Relaxed structures from a DFT study of ZnEt2 adsorbed on bare NiSi(010), in the setting Pnma, whose b is the shortest axis

They can include metastable forms and reference structures, such as a clean host or a free molecule. Learned potentials proposed many of the starting structures, and made any amorphous part.

A slab (C4H10Ni80Si80Zn), relaxed in r2SCAN+rVV10 with the first 64 atoms held:
175
Lattice="15.057 0 0 -1.2938 15.0013 0 0 0 31" pbc="T T F"
Si 0.959 0.353 5
Si 8.488 0.353 5
Si 4.033 0.986 5
Si 11.562 0.986 5
Ni 6.283 1.199 5
Ni 13.811 1.199 5
Ni 0.978 2.612 5
Ni 8.506 2.612 5
Si 4.4 4.103 5
Si 11.929 4.103 5
Si -0.054 4.736 5
Si 7.474 4.736 5
Ni 2.195 4.949 5
Ni 9.724 4.949 5
Ni 4.419 6.363 5
Ni 11.947 6.363 5
Si 0.312 7.853 5
Si 7.841 7.853 5
Si 3.386 8.487 5
Si 10.915 8.487 5
Ni 5.636 8.699 5
Ni 13.165 8.699 5
Ni 0.331 10.113 5
Ni 7.859 10.113 5
Si 3.753 11.604 5
Si 11.282 11.604 5
Si -0.701 12.237 5
Si 6.827 12.237 5
Ni 1.548 12.45 5
Ni 9.077 12.45 5
Ni 3.772 13.863 5
Ni 11.3 13.863 5
Ni 2.463 1.138 6.674
Ni 9.991 1.138 6.674
Ni 4.686 2.551 6.674
Ni 12.215 2.551 6.674
Si 6.936 2.764 6.674
Si 14.464 2.764 6.674
Si 2.482 3.398 6.674
Si 10.01 3.398 6.674
Ni 5.904 4.888 6.674
Ni 13.432 4.888 6.674
Ni 0.599 6.302 6.674
Ni 8.127 6.302 6.674
Si 2.848 6.515 6.674
Si 10.377 6.515 6.674
Si 5.922 7.148 6.674
Si 13.451 7.148 6.674
Ni 1.816 8.639 6.674
Ni 9.344 8.639 6.674
Ni 4.04 10.052 6.674
Ni 11.568 10.052 6.674
Si 6.289 10.265 6.674
Si 13.818 10.265 6.674
Si 1.835 10.898 6.674
Si 9.363 10.898 6.674
Ni 5.257 12.389 6.674
Ni 12.785 12.389 6.674
Ni -0.048 13.802 6.674
Ni 7.48 13.802 6.674
Si 2.201 14.015 6.674
Si 9.73 14.015 6.674
Si 5.275 14.649 6.674
Si 12.804 14.649 6.674
Si 8.361 0.467 8.195
Si 11.696 0.867 8.191
Si 11.798 4.227 8.181
Si 0.072 4.626 8.184
Si 0.185 7.974 8.186
Si 3.515 8.372 8.19
Si 3.632 11.722 8.19
Si 6.956 12.123 8.188
Ni 2.294 4.908 8.348
Si 1.065 0.299 8.43
Ni 13.922 1.146 8.375
Ni 6.214 1.276 8.366
Ni 1.068 2.562 8.379
Ni 8.449 2.703 8.359
Si 4.487 4.035 8.437
Si 7.409 4.815 8.42
Ni 9.661 5.035 8.37
Ni 4.506 6.307 8.372
Ni 11.891 6.461 8.351
Si 7.931 7.794 8.422
Si 10.845 8.572 8.423
Ni 5.735 8.655 8.353
Ni 13.101 8.782 8.361
Ni 7.947 10.059 8.369
Ni 0.278 10.209 8.362
Si 11.371 11.547 8.424
Si -0.76 12.323 8.418
Ni 9.174 12.403 8.354
Ni 1.497 12.534 8.379
Ni 11.395 13.812 8.388
Ni 3.717 13.959 8.352
Si 3.945 1.075 8.46
Ni 10.006 1.133 9.617
Ni 12.2 2.571 9.598
Ni 13.439 4.89 9.603
Ni 0.585 6.32 9.608
Ni 1.83 8.63 9.616
Ni 4.038 10.064 9.617
Ni 5.279 12.376 9.614
Ni 7.47 13.814 9.623
Si 14.418 2.843 9.888
Si 10.091 3.368 9.902
Si 2.806 6.588 9.905
Si 13.525 7.123 9.907
Si 6.257 10.338 9.91
Si 1.927 10.865 9.908
Si 9.686 14.087 9.902
Si 5.347 14.613 9.903
Si 6.959 2.671 10.175
Si 2.395 3.428 10.15
Ni 5.978 4.887 10.242
Ni 8.12 6.378 10.249
Si 10.417 6.441 10.167
Si 5.847 7.176 10.165
Ni 11.551 10.122 10.248
Si 13.831 10.151 10.161
Si 9.282 10.924 10.171
Ni 12.861 12.394 10.243
Ni -0.029 13.866 10.229
Si 2.264 13.971 10.178
Si 12.823 14.707 10.198
Ni 4.669 2.598 10.27
Ni 9.422 8.632 10.257
Ni 2.533 1.121 10.361
Ni 13.533 1.546 11.492
Ni 8.858 2.342 11.503
Ni 1.884 5.267 11.495
Ni 12.305 6.085 11.513
Ni 5.334 9.023 11.514
Ni 0.685 9.83 11.499
Si -0.302 11.932 11.53
Ni 8.777 12.784 11.516
Ni 4.171 13.558 11.532
Si 8.791 0.01 11.591
Ni 6.661 0.97 11.617
Si 11.241 1.195 11.558
Ni 0.741 2.884 11.594
Si 12.175 3.758 11.575
Si 4.134 4.466 11.631
Si 7.856 4.46 11.602
Ni 10.058 4.75 11.6
Si -0.415 4.918 11.554
Ni 4.188 6.681 11.602
Si 0.559 7.5 11.584
Si 7.538 8.208 11.624
Si 11.297 8.207 11.635
Ni 13.502 8.484 11.627
Si 3.027 8.704 11.577
Ni 7.633 10.426 11.611
Si 4.002 11.251 11.582
Si 10.982 11.966 11.607
Ni 1.89 12.264 11.6
Si 6.471 12.452 11.583
Ni 11.116 14.175 11.553
Si 4.464 0.634 11.756
Si 0.694 0.613 11.869
Zn 2.99 2.387 12.626
H 1.079 13.411 13.527
H 13.683 14.093 13.606
C -0.569 14.839 13.612
C 0.715 14.231 14.164
H 1.524 14.959 14.228
H 0.38 0.639 14.277
H 2.196 4.946 14.3
C 2.861 2.886 14.555
H 0.888 3.804 14.577
C 1.92 4.04 14.85
H 3.881 3.097 14.88
H 2.536 1.969 15.053
H 0.554 13.815 15.161
H 1.93 4.293 15.916

A slab (C4H10Ni80Si80Zn), relaxed in r2SCAN+rVV10 with the first 64 atoms held:
175
Lattice="15.057 0 0 -1.2938 15.0013 0 0 0 31" pbc="T T F"
Si 0.959 0.353 5
Si 8.488 0.353 5
Si 4.033 0.986 5
Si 11.562 0.986 5
Ni 6.283 1.199 5
Ni 13.811 1.199 5
Ni 0.978 2.612 5
Ni 8.506 2.612 5
Si 4.4 4.103 5
Si 11.929 4.103 5
Si -0.054 4.736 5
Si 7.474 4.736 5
Ni 2.195 4.949 5
Ni 9.724 4.949 5
Ni 4.419 6.363 5
Ni 11.947 6.363 5
Si 0.312 7.853 5
Si 7.841 7.853 5
Si 3.386 8.487 5
Si 10.915 8.487 5
Ni 5.636 8.699 5
Ni 13.165 8.699 5
Ni 0.331 10.113 5
Ni 7.859 10.113 5
Si 3.753 11.604 5
Si 11.282 11.604 5
Si -0.701 12.237 5
Si 6.827 12.237 5
Ni 1.548 12.45 5
Ni 9.077 12.45 5
Ni 3.772 13.863 5
Ni 11.3 13.863 5
Ni 2.463 1.138 6.674
Ni 9.991 1.138 6.674
Ni 4.686 2.551 6.674
Ni 12.215 2.551 6.674
Si 6.936 2.764 6.674
Si 14.464 2.764 6.674
Si 2.482 3.398 6.674
Si 10.01 3.398 6.674
Ni 5.904 4.888 6.674
Ni 13.432 4.888 6.674
Ni 0.599 6.302 6.674
Ni 8.127 6.302 6.674
Si 2.848 6.515 6.674
Si 10.377 6.515 6.674
Si 5.922 7.148 6.674
Si 13.451 7.148 6.674
Ni 1.816 8.639 6.674
Ni 9.344 8.639 6.674
Ni 4.04 10.052 6.674
Ni 11.568 10.052 6.674
Si 6.289 10.265 6.674
Si 13.818 10.265 6.674
Si 1.835 10.898 6.674
Si 9.363 10.898 6.674
Ni 5.257 12.389 6.674
Ni 12.785 12.389 6.674
Ni -0.048 13.802 6.674
Ni 7.48 13.802 6.674
Si 2.201 14.015 6.674
Si 9.73 14.015 6.674
Si 5.275 14.649 6.674
Si 12.804 14.649 6.674
Si 8.363 0.47 8.187
Si 11.685 0.873 8.195
Si 11.806 4.219 8.194
Si 0.066 4.63 8.196
Si 0.197 7.958 8.2
Si 3.505 8.375 8.198
Si 3.631 11.708 8.197
Si 6.967 12.129 8.195
Ni 8.455 2.706 8.346
Ni 0.286 10.193 8.348
Si 1.032 0.289 8.423
Si 3.969 1.063 8.419
Ni 13.902 1.142 8.389
Ni 6.223 1.279 8.372
Ni 1.056 2.559 8.375
Si 4.488 4.048 8.422
Si 7.41 4.82 8.424
Ni 2.288 4.906 8.352
Ni 9.666 5.034 8.367
Ni 4.503 6.313 8.371
Ni 11.896 6.457 8.357
Si 7.928 7.794 8.425
Si 10.853 8.572 8.426
Ni 5.73 8.654 8.352
Ni 13.11 8.776 8.366
Ni 7.947 10.06 8.361
Si 11.378 11.545 8.419
Si -0.755 12.307 8.404
Ni 9.194 12.407 8.396
Ni 1.494 12.525 8.37
Ni 11.387 13.814 8.351
Ni 3.716 13.948 8.356
Ni 10.001 1.136 9.623
Ni 12.197 2.572 9.633
Ni 13.442 4.887 9.637
Ni 0.591 6.311 9.645
Ni 1.83 8.624 9.641
Ni 4.033 10.059 9.636
Ni 5.275 12.377 9.611
Ni 7.492 13.833 9.616
Si 14.417 2.849 9.908
Si 10.07 3.376 9.91
Si 2.814 6.582 9.918
Si 13.528 7.124 9.916
Si 6.254 10.332 9.907
Si 1.91 10.858 9.915
Si 5.356 14.607 9.897
Si 9.755 14.131 9.97
Ni 2.528 1.134 10.235
Ni 4.682 2.624 10.243
Si 6.976 2.707 10.158
Si 2.422 3.43 10.159
Ni 5.978 4.89 10.249
Si 10.415 6.442 10.17
Si 5.85 7.181 10.165
Si 13.871 10.162 10.17
Si 9.261 10.897 10.176
Ni 12.884 12.349 10.223
Ni -0.078 13.856 10.243
Si 2.222 13.934 10.17
Si 12.586 14.615 10.237
Ni 8.119 6.376 10.253
Ni 9.423 8.629 10.255
Ni 11.563 10.134 10.263
Si 0.641 0.699 11.533
Ni 13.509 1.522 11.5
Ni 8.856 2.344 11.527
Ni 1.907 5.267 11.525
Ni 12.295 6.107 11.525
Ni 5.344 9.027 11.527
Ni 0.695 9.832 11.535
Si 10.956 12.058 11.497
Ni 8.746 12.773 11.495
Ni 4.123 13.594 11.505
Si 8.681 0.021 11.564
Si 4.394 0.714 11.615
Ni 6.589 1.014 11.579
Si 11.186 1.293 11.558
Ni 0.769 2.91 11.585
Si 12.165 3.796 11.585
Si 4.107 4.449 11.635
Si 7.84 4.469 11.644
Ni 10.043 4.761 11.61
Si -0.399 4.935 11.59
Ni 4.206 6.669 11.608
Si 0.557 7.509 11.605
Si 7.538 8.198 11.641
Si 11.294 8.221 11.636
Ni 13.501 8.497 11.625
Si 3.039 8.692 11.595
Ni 7.62 10.421 11.625
Si 4.002 11.264 11.591
Si -0.311 11.947 11.625
Ni 1.888 12.243 11.61
Si 6.445 12.427 11.579
Ni 10.964 14.25 11.947
H 12.697 13.885 13.551
Zn 9.223 14.165 13.553
C 11.692 14.195 13.865
H 13.503 1.302 14.05
H 11.338 13.384 14.515
H 6.224 14.065 14.519
C 13.06 0.5 14.649
H 12.077 0.858 14.97
H 6.933 12.517 14.953
C 6.887 13.572 15.237
C 8.268 14.215 15.264
H 13.674 0.385 15.55
H 9.494 0.267 15.553
H 8.917 13.726 15.998
H 6.396 13.624 16.215

A slab (C4H10Ni80Si80Zn), relaxed in r2SCAN+rVV10 with the first 64 atoms held:
175
Lattice="15.057 0 0 -1.2938 15.0013 0 0 0 31" pbc="T T F"
Si 0.959 0.353 5
Si 8.488 0.353 5
Si 4.033 0.986 5
Si 11.562 0.986 5
Ni 6.283 1.199 5
Ni 13.811 1.199 5
Ni 0.978 2.612 5
Ni 8.506 2.612 5
Si 4.4 4.103 5
Si 11.929 4.103 5
Si -0.054 4.736 5
Si 7.474 4.736 5
Ni 2.195 4.949 5
Ni 9.724 4.949 5
Ni 4.419 6.363 5
Ni 11.947 6.363 5
Si 0.312 7.853 5
Si 7.841 7.853 5
Si 3.386 8.487 5
Si 10.915 8.487 5
Ni 5.636 8.699 5
Ni 13.165 8.699 5
Ni 0.331 10.113 5
Ni 7.859 10.113 5
Si 3.753 11.604 5
Si 11.282 11.604 5
Si -0.701 12.237 5
Si 6.827 12.237 5
Ni 1.548 12.45 5
Ni 9.077 12.45 5
Ni 3.772 13.863 5
Ni 11.3 13.863 5
Ni 2.463 1.138 6.674
Ni 9.991 1.138 6.674
Ni 4.686 2.551 6.674
Ni 12.215 2.551 6.674
Si 6.936 2.764 6.674
Si 14.464 2.764 6.674
Si 2.482 3.398 6.674
Si 10.01 3.398 6.674
Ni 5.904 4.888 6.674
Ni 13.432 4.888 6.674
Ni 0.599 6.302 6.674
Ni 8.127 6.302 6.674
Si 2.848 6.515 6.674
Si 10.377 6.515 6.674
Si 5.922 7.148 6.674
Si 13.451 7.148 6.674
Ni 1.816 8.639 6.674
Ni 9.344 8.639 6.674
Ni 4.04 10.052 6.674
Ni 11.568 10.052 6.674
Si 6.289 10.265 6.674
Si 13.818 10.265 6.674
Si 1.835 10.898 6.674
Si 9.363 10.898 6.674
Ni 5.257 12.389 6.674
Ni 12.785 12.389 6.674
Ni -0.048 13.802 6.674
Ni 7.48 13.802 6.674
Si 2.201 14.015 6.674
Si 9.73 14.015 6.674
Si 5.275 14.649 6.674
Si 12.804 14.649 6.674
Si 8.367 0.459 8.196
Si 11.704 0.875 8.194
Si 11.794 4.226 8.177
Si 0.078 4.625 8.187
Si 0.19 7.971 8.192
Si 3.503 8.381 8.199
Si 3.638 11.707 8.198
Si 6.947 12.125 8.197
Ni 11.89 6.464 8.341
Ni 3.732 13.94 8.343
Si 1.056 0.291 8.416
Si 3.985 1.051 8.4
Ni 13.934 1.156 8.401
Ni 6.232 1.273 8.364
Ni 1.06 2.561 8.366
Ni 8.448 2.7 8.366
Si 4.482 4.044 8.411
Si 7.401 4.812 8.425
Ni 2.289 4.888 8.403
Ni 9.657 5.033 8.377
Ni 4.494 6.31 8.379
Si 7.925 7.799 8.42
Si 10.848 8.575 8.425
Ni 5.726 8.657 8.351
Ni 13.106 8.789 8.367
Ni 7.943 10.063 8.371
Ni 0.28 10.207 8.357
Si 11.368 11.543 8.424
Si -0.764 12.322 8.426
Ni 9.17 12.405 8.352
Ni 1.494 12.525 8.365
Ni 11.39 13.808 8.361
Ni 10.013 1.126 9.613
Ni 12.231 2.587 9.603
Ni 13.438 4.902 9.581
Ni 0.581 6.324 9.638
Ni 1.822 8.637 9.642
Ni 4.03 10.062 9.644
Ni 5.271 12.376 9.638
Ni 7.473 13.81 9.633
Si 10.105 3.358 9.896
Si 2.8 6.601 9.917
Si 13.508 7.135 9.905
Si 6.253 10.333 9.917
Si 1.909 10.874 9.918
Si 9.695 14.084 9.906
Si 5.353 14.612 9.915
Si 14.477 2.906 9.982
Ni 2.575 1.079 10.221
Ni 4.649 2.604 10.22
Si 6.943 2.666 10.174
Si 2.241 3.334 10.238
Ni 8.116 6.378 10.246
Si 10.415 6.462 10.156
Si 5.856 7.181 10.161
Ni 9.413 8.642 10.25
Si 13.856 10.194 10.173
Si 9.289 10.933 10.166
Si 2.263 13.898 10.167
Si 12.702 14.641 10.178
Ni 5.968 4.88 10.254
Ni 11.559 10.129 10.253
Ni 12.865 12.379 10.258
Ni -0.047 13.881 10.255
Si 0.643 0.819 11.477
Ni 13.494 1.514 11.464
Ni 8.859 2.342 11.492
Si 4.074 4.453 11.524
Si 14.588 5.105 11.537
Ni 1.879 5.238 11.504
Ni 12.299 6.093 11.518
Ni 5.345 9.018 11.526
Ni 0.678 9.857 11.532
Ni 8.782 12.781 11.526
Ni 4.146 13.576 11.54
Si 8.748 0.011 11.589
Si 4.426 0.685 11.619
Ni 6.628 0.982 11.628
Si 11.195 1.199 11.578
Si 12.156 3.766 11.564
Si 7.861 4.459 11.583
Ni 10.05 4.763 11.577
Ni 4.202 6.668 11.595
Si 0.545 7.552 11.593
Si 7.544 8.202 11.64
Si 11.275 8.223 11.644
Ni 13.477 8.513 11.611
Si 3.04 8.697 11.589
Ni 7.644 10.422 11.607
Si 4 11.257 11.606
Si -0.32 11.973 11.639
Si 10.977 11.952 11.639
Ni 1.887 12.244 11.631
Si 6.477 12.445 11.593
Ni 11.057 14.176 11.626
Ni 0.594 3.036 11.954
Zn 2.596 3.363 13.239
H 5.97 2.931 13.479
H 14.72 3.115 13.827
C 0.709 2.93 14.116
H 0.369 0.797 14.32
H 5.567 4.443 14.294
C 5.494 3.355 14.372
C 4.061 2.88 14.512
H 4.021 1.788 14.564
H 0.94 3.789 14.764
C 0.807 1.62 14.891
H 1.835 1.339 15.125
H 6.103 3.047 15.228
H 3.613 3.261 15.439
H 0.264 1.683 15.84

A slab (C4H10Ni80Si80Zn), relaxed in r2SCAN+rVV10 with the first 64 atoms held:
175
Lattice="15.057 0 0 -1.2938 15.0013 0 0 0 31" pbc="T T F"
Si 0.959 0.353 5
Si 8.488 0.353 5
Si 4.033 0.986 5
Si 11.562 0.986 5
Ni 6.283 1.199 5
Ni 13.811 1.199 5
Ni 0.978 2.612 5
Ni 8.506 2.612 5
Si 4.4 4.103 5
Si 11.929 4.103 5
Si -0.054 4.736 5
Si 7.474 4.736 5
Ni 2.195 4.949 5
Ni 9.724 4.949 5
Ni 4.419 6.363 5
Ni 11.947 6.363 5
Si 0.312 7.853 5
Si 7.841 7.853 5
Si 3.386 8.487 5
Si 10.915 8.487 5
Ni 5.636 8.699 5
Ni 13.165 8.699 5
Ni 0.331 10.113 5
Ni 7.859 10.113 5
Si 3.753 11.604 5
Si 11.282 11.604 5
Si -0.701 12.237 5
Si 6.827 12.237 5
Ni 1.548 12.45 5
Ni 9.077 12.45 5
Ni 3.772 13.863 5
Ni 11.3 13.863 5
Ni 2.463 1.138 6.674
Ni 9.991 1.138 6.674
Ni 4.686 2.551 6.674
Ni 12.215 2.551 6.674
Si 6.936 2.764 6.674
Si 14.464 2.764 6.674
Si 2.482 3.398 6.674
Si 10.01 3.398 6.674
Ni 5.904 4.888 6.674
Ni 13.432 4.888 6.674
Ni 0.599 6.302 6.674
Ni 8.127 6.302 6.674
Si 2.848 6.515 6.674
Si 10.377 6.515 6.674
Si 5.922 7.148 6.674
Si 13.451 7.148 6.674
Ni 1.816 8.639 6.674
Ni 9.344 8.639 6.674
Ni 4.04 10.052 6.674
Ni 11.568 10.052 6.674
Si 6.289 10.265 6.674
Si 13.818 10.265 6.674
Si 1.835 10.898 6.674
Si 9.363 10.898 6.674
Ni 5.257 12.389 6.674
Ni 12.785 12.389 6.674
Ni -0.048 13.802 6.674
Ni 7.48 13.802 6.674
Si 2.201 14.015 6.674
Si 9.73 14.015 6.674
Si 5.275 14.649 6.674
Si 12.804 14.649 6.674
Si 8.363 0.473 8.188
Si 11.687 0.872 8.196
Si 11.8 4.224 8.192
Si 0.082 4.618 8.181
Si 0.195 7.968 8.186
Si 3.511 8.373 8.192
Si 3.628 11.718 8.194
Si 6.952 12.125 8.191
Ni 0.285 10.207 8.342
Si 1.046 0.295 8.421
Si 3.967 1.071 8.423
Ni 13.907 1.15 8.357
Ni 6.222 1.282 8.37
Ni 1.069 2.558 8.369
Ni 8.451 2.708 8.354
Si 4.493 4.045 8.424
Si 7.41 4.824 8.427
Ni 2.299 4.903 8.352
Ni 9.665 5.038 8.386
Ni 4.506 6.312 8.367
Ni 11.886 6.464 8.373
Si 7.928 7.798 8.421
Si 10.853 8.58 8.427
Ni 5.732 8.655 8.357
Ni 13.107 8.784 8.383
Ni 7.944 10.065 8.371
Si 11.376 11.528 8.449
Si -0.774 12.32 8.436
Ni 9.176 12.402 8.358
Ni 1.487 12.53 8.374
Ni 11.383 13.803 8.377
Ni 3.718 13.957 8.352
Ni 10.002 1.135 9.622
Ni 12.21 2.567 9.62
Ni 13.456 4.872 9.598
Ni 0.602 6.308 9.609
Ni 1.83 8.629 9.625
Ni 4.026 10.064 9.625
Ni 5.267 12.386 9.619
Ni 7.466 13.823 9.613
Si 14.43 2.839 9.903
Si 10.087 3.365 9.905
Si 2.817 6.588 9.911
Si 13.536 7.105 9.885
Si 6.245 10.346 9.907
Si 1.903 10.862 9.915
Si 9.684 14.095 9.906
Si 5.349 14.621 9.908
Si 13.857 10.184 10.14
Si 6.97 2.694 10.17
Si 2.405 3.43 10.166
Si 10.434 6.524 10.198
Si 5.828 7.17 10.167
Ni 9.406 8.651 10.226
Si 9.281 10.929 10.17
Ni -0.053 13.881 10.246
Si 2.238 13.945 10.164
Si 12.717 14.671 10.176
Ni 2.54 1.139 10.25
Ni 4.675 2.628 10.256
Ni 5.976 4.887 10.252
Ni 8.125 6.386 10.255
Ni 11.546 10.113 10.33
Ni 12.833 12.379 10.269
Ni 13.513 1.528 11.509
Ni 8.864 2.346 11.517
Ni 1.892 5.278 11.514
Ni 12.328 6.106 11.491
Ni 5.325 9.036 11.516
Ni 0.652 9.834 11.513
Ni 8.735 12.81 11.521
Ni 4.121 13.592 11.515
Si 8.728 0.02 11.58
Si 0.655 0.711 11.612
Si 4.411 0.716 11.627
Ni 6.612 1.004 11.605
Si 11.198 1.247 11.586
Ni 0.752 2.929 11.602
Si 12.17 3.794 11.565
Si 4.093 4.46 11.632
Si 7.863 4.474 11.612
Ni 10.056 4.787 11.567
Si -0.416 4.953 11.574
Ni 4.188 6.679 11.618
Si 0.512 7.513 11.563
Si 7.515 8.232 11.583
Ni 13.452 8.495 11.591
Si 3.019 8.695 11.591
Ni 7.624 10.445 11.61
Si 4.003 11.265 11.582
Si -0.312 12.005 11.627
Ni 1.888 12.252 11.605
Si 6.446 12.457 11.589
Ni 11.049 14.21 11.614
Si 10.883 11.996 11.673
Si 11.206 8.225 11.853
Zn 12.783 10.686 12.589
H 9.55 7.614 13.571
C 10.444 8.247 13.592
H 10.098 9.265 13.805
H 12.086 13.295 14.228
H 13.829 13.115 14.391
H 11.714 6.715 14.461
C 12.739 11.235 14.51
C 11.422 7.751 14.656
H 12.339 8.347 14.669
C 12.869 12.729 14.745
H 11.803 10.841 14.912
H 13.566 10.681 14.962
H 10.977 7.796 15.653
H 12.791 12.971 15.81

A slab (C4H10Ni80Si80Zn), relaxed in r2SCAN+rVV10 with the first 64 atoms held:
175
Lattice="15.057 0 0 -1.2938 15.0013 0 0 0 31" pbc="T T F"
Si 0.959 0.353 5
Si 8.488 0.353 5
Si 4.033 0.986 5
Si 11.562 0.986 5
Ni 6.283 1.199 5
Ni 13.811 1.199 5
Ni 0.978 2.612 5
Ni 8.506 2.612 5
Si 4.4 4.103 5
Si 11.929 4.103 5
Si -0.054 4.736 5
Si 7.474 4.736 5
Ni 2.195 4.949 5
Ni 9.724 4.949 5
Ni 4.419 6.363 5
Ni 11.947 6.363 5
Si 0.312 7.853 5
Si 7.841 7.853 5
Si 3.386 8.487 5
Si 10.915 8.487 5
Ni 5.636 8.699 5
Ni 13.165 8.699 5
Ni 0.331 10.113 5
Ni 7.859 10.113 5
Si 3.753 11.604 5
Si 11.282 11.604 5
Si -0.701 12.237 5
Si 6.827 12.237 5
Ni 1.548 12.45 5
Ni 9.077 12.45 5
Ni 3.772 13.863 5
Ni 11.3 13.863 5
Ni 2.463 1.138 6.674
Ni 9.991 1.138 6.674
Ni 4.686 2.551 6.674
Ni 12.215 2.551 6.674
Si 6.936 2.764 6.674
Si 14.464 2.764 6.674
Si 2.482 3.398 6.674
Si 10.01 3.398 6.674
Ni 5.904 4.888 6.674
Ni 13.432 4.888 6.674
Ni 0.599 6.302 6.674
Ni 8.127 6.302 6.674
Si 2.848 6.515 6.674
Si 10.377 6.515 6.674
Si 5.922 7.148 6.674
Si 13.451 7.148 6.674
Ni 1.816 8.639 6.674
Ni 9.344 8.639 6.674
Ni 4.04 10.052 6.674
Ni 11.568 10.052 6.674
Si 6.289 10.265 6.674
Si 13.818 10.265 6.674
Si 1.835 10.898 6.674
Si 9.363 10.898 6.674
Ni 5.257 12.389 6.674
Ni 12.785 12.389 6.674
Ni -0.048 13.802 6.674
Ni 7.48 13.802 6.674
Si 2.201 14.015 6.674
Si 9.73 14.015 6.674
Si 5.275 14.649 6.674
Si 12.804 14.649 6.674
Si 8.368 0.461 8.199
Si 11.675 0.875 8.2
Si 11.809 4.228 8.196
Si 0.069 4.628 8.193
Si 0.194 7.962 8.198
Si 3.507 8.377 8.198
Si 3.639 11.712 8.198
Si 6.94 12.131 8.202
Ni 2.29 4.907 8.349
Ni 13.109 8.778 8.35
Ni 9.161 12.411 8.349
Si 1.042 0.297 8.419
Si 3.973 1.068 8.422
Ni 13.899 1.152 8.355
Ni 6.227 1.277 8.371
Ni 1.061 2.562 8.371
Ni 8.454 2.701 8.352
Si 4.488 4.047 8.424
Si 7.407 4.817 8.425
Ni 9.663 5.028 8.357
Ni 4.505 6.314 8.367
Ni 11.894 6.472 8.393
Si 7.929 7.799 8.425
Si 10.847 8.574 8.419
Ni 5.73 8.657 8.354
Ni 7.94 10.065 8.366
Ni 0.271 10.197 8.38
Si 11.358 11.556 8.407
Si -0.769 12.305 8.425
Ni 1.49 12.523 8.373
Ni 11.38 13.816 8.371
Ni 3.722 13.95 8.351
Ni 9.998 1.133 9.639
Ni 12.2 2.568 9.621
Ni 13.455 4.901 9.626
Ni 0.595 6.312 9.642
Ni 1.835 8.626 9.644
Ni 4.035 10.061 9.644
Ni 5.267 12.381 9.648
Ni 7.465 13.814 9.644
Si 14.416 2.837 9.9
Si 10.078 3.37 9.912
Si 2.821 6.576 9.914
Si 6.257 10.336 9.916
Si 1.921 10.863 9.91
Si 9.683 14.087 9.915
Si 5.346 14.62 9.917
Si 13.556 7.178 9.962
Ni 2.537 1.139 10.242
Ni 4.683 2.625 10.248
Si 6.977 2.696 10.164
Si 2.425 3.431 10.156
Si 10.381 6.398 10.17
Si 5.846 7.181 10.166
Ni 11.53 10.134 10.219
Si 13.816 10.09 10.212
Si 9.264 10.937 10.167
Ni 12.844 12.367 10.246
Ni -0.055 13.871 10.235
Si 2.241 13.957 10.159
Si 12.727 14.666 10.168
Ni 5.978 4.887 10.254
Ni 8.107 6.377 10.254
Ni 9.419 8.638 10.266
Ni 13.516 1.522 11.511
Ni 8.855 2.35 11.529
Ni 1.91 5.265 11.526
Ni 12.297 6.072 11.512
Si 11.349 8.194 11.511
Ni 5.351 9.024 11.529
Ni 0.674 9.855 11.502
Ni 8.773 12.779 11.531
Ni 4.114 13.605 11.527
Si 8.72 0.024 11.596
Si 0.661 0.682 11.622
Si 4.403 0.723 11.635
Ni 6.605 1.014 11.606
Si 11.206 1.195 11.59
Ni 0.774 2.893 11.578
Si 12.149 3.742 11.59
Si 4.108 4.443 11.646
Si 7.84 4.465 11.648
Ni 10.049 4.736 11.633
Si -0.388 4.889 11.552
Ni 4.208 6.663 11.61
Si 0.602 7.543 11.555
Si 7.54 8.201 11.645
Si 3.058 8.692 11.595
Ni 7.634 10.423 11.62
Si 3.983 11.279 11.594
Si -0.327 11.967 11.554
Si 10.967 11.957 11.625
Ni 1.867 12.27 11.592
Si 6.471 12.445 11.604
Ni 11.073 14.175 11.604
Ni 13.505 8.457 11.895
H 13.189 10.375 13.377
Zn 13.848 6.651 13.458
C 13.225 9.328 13.708
H 11.071 9.227 14.021
H 14.142 9.228 14.299
C 12.004 9.012 14.56
H -0.107 4.016 14.746
H 1.159 5.229 14.873
H 11.957 7.962 14.864
C 0.21 4.899 15.308
C 14.211 5.999 15.27
H 11.987 9.612 15.477
H 13.263 5.645 15.687
H -0.537 6.866 15.863
H 0.418 4.573 16.333
